Relaxed structures from a DFT study of gaseous AlCl2(OCH2CF3); name: dichloro(2,2,2-trifluoroethoxo)aluminium

They can include metastable forms and fragments. An ion may have rearranged or come apart. Learned potentials proposed many of the starting structures.

The neutral form of AlCl2(OCH2CF3) (1 Al, 2 C, 2 Cl, 3 F, 2 H and 1 O atoms, singlet), relaxed in ωB97X-D3(BJ):
11
pbc="F F F"
Al 0.478 1.364 0.941
Cl 0.834 0.765 2.906
Cl -0.113 3.316 0.558
F -1.388 -0.096 -1.638
C -0.862 -0.679 -0.573
F -1.187 0.186 0.516
F -1.502 -1.811 -0.336
C 0.657 -0.795 -0.598
O 1.203 0.453 -0.329
H 0.936 -1.553 0.145
H 0.946 -1.15 -1.592

The cation of AlCl2(OCH2CF3) (1 Al, 2 C, 2 Cl, 3 F, 2 H and 1 O atoms, charge +1, doublet), relaxed in ωB97X-D3(BJ):
11
pbc="F F F"
Al 0.289 1.391 1.173
Cl 0.785 0.894 3.08
Cl -0.01 3.045 0.02
F -1.461 0.001 -1.5
C -0.893 -0.659 -0.529
F -1.126 0.137 0.666
F -1.479 -1.798 -0.315
C 0.638 -0.759 -0.662
O 1.29 0.246 -0.004
H 1.006 -1.707 -0.213
H 0.961 -0.792 -1.715

The anion of AlCl2(OCH2CF3) (1 Al, 2 C, 2 Cl, 3 F, 2 H and 1 O atoms, charge -1, doublet), relaxed in ωB97X-D3(BJ):
11
pbc="F F F"
Al -0.789 1.389 1.88
Cl -1.54 -0.333 3.035
Cl 1.257 1.765 2.61
F 0.886 -1.535 -1.978
C 0.154 -0.439 -1.639
F 0.715 0.607 -2.277
F -1.068 -0.613 -2.178
C 0.123 -0.27 -0.131
O -0.626 0.833 0.217
H 1.173 -0.195 0.189
H -0.284 -1.209 0.274

The neutral form of AlCl(OCH2CF3) (1 Al, 2 C, 1 Cl, 3 F, 2 H and 1 O atoms, doublet), relaxed in ωB97X-D3(BJ):
10
pbc="F F F"
Al -1.751 1.648 0.464
Cl -0.389 3.251 0.338
F 1.869 -1.29 0.103
C 0.622 -0.927 0.44
F 0.712 -0.07 1.481
F -0.019 -2.019 0.882
C -0.085 -0.276 -0.738
O -1.331 0.21 -0.343
H 0.576 0.513 -1.113
H -0.205 -1.039 -1.513

The cation of AlCl(OCH2CF3) (1 Al, 2 C, 1 Cl, 3 F, 2 H and 1 O atoms, charge +1, singlet), relaxed in ωB97X-D3(BJ):
10
pbc="F F F"
Al -0.432 1.782 0.641
Cl -1.593 3.386 1.07
F 1.289 -2.309 -0.17
C 0.465 -1.423 0.151
F 1.085 1.373 1.139
F 0.153 -1.407 1.359
C -0.12 -0.506 -0.857
O -0.933 0.456 -0.347
H 0.745 -0.155 -1.449
H -0.66 -1.197 -1.537

The anion of AlCl(OCH2CF3) (1 Al, 2 C, 1 Cl, 3 F, 2 H and 1 O atoms, charge -1, singlet), relaxed in ωB97X-D3(BJ):
10
pbc="F F F"
Al -0.443 1.203 2.521
Cl 0.734 2.895 1.451
F 0.256 -0.917 -2.169
C -0.387 -0.901 -0.968
F -1.632 -0.447 -1.206
F -0.51 -2.19 -0.588
C 0.377 -0.053 0.034
O -0.254 -0.044 1.255
H 0.475 0.946 -0.412
H 1.385 -0.492 0.083
